Relaxed crystal structures

V2O5 (I41), relaxed in r2SCAN+U:
{"group": "I4_1", "cell": {"a": 7.725, "c": 11.212}, "sites": [["V", "8b", 0.9253, 0.2099, 0.9468], ["O", "4a", 0, 0, -0.0173], ["O", "8b", 0.8056, 0.2943, 0.0674], ["O", "8b", 0.0866, 0.3289, 0.9217]]}

V2O5 (R3), relaxed in r2SCAN+U:
{"group": "R3", "cell": {"a": 14.521, "c": 5.687}, "sites": [["V", "3a", 0, 0, 0], ["V", "9b", 0.7536, 0.9673, -0.0107], ["O", "9b", 0.8818, 0.9948, 0.9003], ["O", "9b", 0.7557, 0.0832, 0.0863], ["O", "9b", 0.7134, 0.8852, 0.1983], ["O", "3a", 0, 0, 0.2766]]}

CsVTeO6 (Imma), relaxed in r2SCAN+U:
{"group": "Imma", "cell": {"a": 7.173, "b": 7.009, "c": 10.036}, "sites": [["Cs", "4e", 0, 0.25, 0.6354], ["V", "4a", 0, 0, 0], ["Te", "4c", 0.25, 0.25, 0.25], ["O", "4e", 0, 0.25, 0.9504], ["O", "4e", 0, 0.25, 0.3271], ["O", "16j", 0.1867, 0.0534, 0.1268]]}

KVO3 (R-3), relaxed in r2SCAN+U:
{"group": "R-3", "cell": {"a": 5.169, "c": 17.561}, "sites": [["K", "6c", 0, 0, 0.3625], ["V", "6c", 0, 0, 0.1499], ["O", "18f", 0.3325, 0.0944, 0.2298]]}

AgVO3 (I41), relaxed in r2SCAN+U:
{"group": "I4_1", "cell": {"a": 7.309, "c": 9.142}, "sites": [["Ag", "8b", 0.9005, 0.7777, 0.85], ["V", "8b", 0.1635, 0.8895, 0.1983], ["O", "8b", 0.1257, 0.124, 0.2177], ["O", "8b", 0.1391, 0.6301, 0.2608], ["O", "8b", 0.1451, 0.892, 0.4412]]}

NaVO3 (I41), relaxed in r2SCAN+U:
{"group": "I4_1", "cell": {"a": 6.765, "c": 11.127}, "sites": [["Na", "8b", 0.8666, 0.7022, 0.85], ["V", "8b", 0.1746, 0.8726, 0.1712], ["O", "8b", 0.1394, 0.1218, 0.2003], ["O", "8b", 0.1518, 0.6324, 0.269], ["O", "8b", 0.1735, 0.9154, 0.4296]]}

K2V5O13 (C2), relaxed in r2SCAN+U:
{"group": "I112", "cell": {"a": 12.698, "b": 11.444, "c": 5.312, "gamma": 90.56}, "sites": [["K", "4c", -0.0088, 0.2447, 0.6], ["V", "2a", 0, 0, 0.1226], ["V", "4c", 0.1782, 0.2276, 0.0517], ["V", "4c", 0.7818, 0.1667, 0.1285], ["O", "2a", 0, 0, 0.4251], ["O", "4c", 0.1137, 0.0994, 1.0019], ["O", "4c", 0.9063, 0.1302, 1.0343], ["O", "4c", 0.0972, 0.3134, 0.1894], ["O", "4c", 0.7168, 0.058, 0.2339], ["O", "4c", 0.292, 0.2133, 0.2481], ["O", "4c", 0.7948, 0.2707, 0.3807]]}

Cs2V5O13 (C2), relaxed in r2SCAN+U:
{"group": "I112", "cell": {"a": 13.093, "b": 10.536, "c": 5.558, "gamma": 92.72}, "sites": [["Cs", "4c", 1.0003, 0.3111, 0.63], ["V", "2a", 0, 0, -0.0481], ["V", "4c", 0.1788, 0.2491, 0.1413], ["V", "4c", 0.7798, 0.1585, 0.1173], ["O", "2a", 0, 0, 0.6649], ["O", "4c", 0.1066, 0.1243, 0.0398], ["O", "4c", 0.9025, 0.1281, 0.0456], ["O", "4c", 0.1079, 0.3702, 0.1323], ["O", "4c", 0.7083, 0.0316, 0.1509], ["O", "4c", 0.2133, 0.2246, 0.4489], ["O", "4c", 0.7779, 0.2502, 0.3888]]}

RbV2O5 (Cc), relaxed in r2SCAN:
{"group": "Cc", "cell": {"a": 7.765, "b": 7.663, "c": 8.945, "beta": 90.88}, "sites": [["Rb", "4a", 0, 0.2304, 0], ["V", "4a", 0.0352, 0.2931, 0.5006], ["V", "4a", 0.2437, 0.0124, 0.748], ["O", "4a", 0.0824, 0.131, 0.6623], ["O", "4a", 0.1496, 0.1192, 0.3767], ["O", "4a", 0.1771, 0.4448, 0.5102], ["O", "4a", 0.3497, 0.1124, 0.1214], ["O", "4a", 0.3859, 0.1555, 0.8305]]}

RbV2O5 (Cc), relaxed in r2SCAN+U:
{"group": "Cc", "cell": {"a": 7.777, "b": 7.659, "c": 8.939, "beta": 91.02}, "sites": [["Rb", "4a", 0, 0.229, 0], ["V", "4a", 0.0366, 0.2936, 0.5014], ["V", "4a", 0.2452, 0.0124, 0.7482], ["O", "4a", 0.0821, 0.1311, 0.6649], ["O", "4a", 0.1536, 0.1189, 0.3782], ["O", "4a", 0.1776, 0.4461, 0.5129], ["O", "4a", 0.3477, 0.1131, 0.1203], ["O", "4a", 0.3895, 0.1556, 0.8279]]}

CsV2O5 (Ama2), relaxed in r2SCAN+U:
{"group": "Ama2", "cell": {"a": 9.06, "b": 7.909, "c": 7.928}, "sites": [["Cs", "4b", 0.25, 0.2383, 0], ["V", "4a", 0, 0, 0.2409], ["V", "4b", 0.25, 0.2098, 0.531], ["O", "4b", 0.25, 0.0658, 0.673], ["O", "8c", 0.1041, 0.1297, 0.3662], ["O", "8c", 0.1054, 0.3749, 0.6121]]}
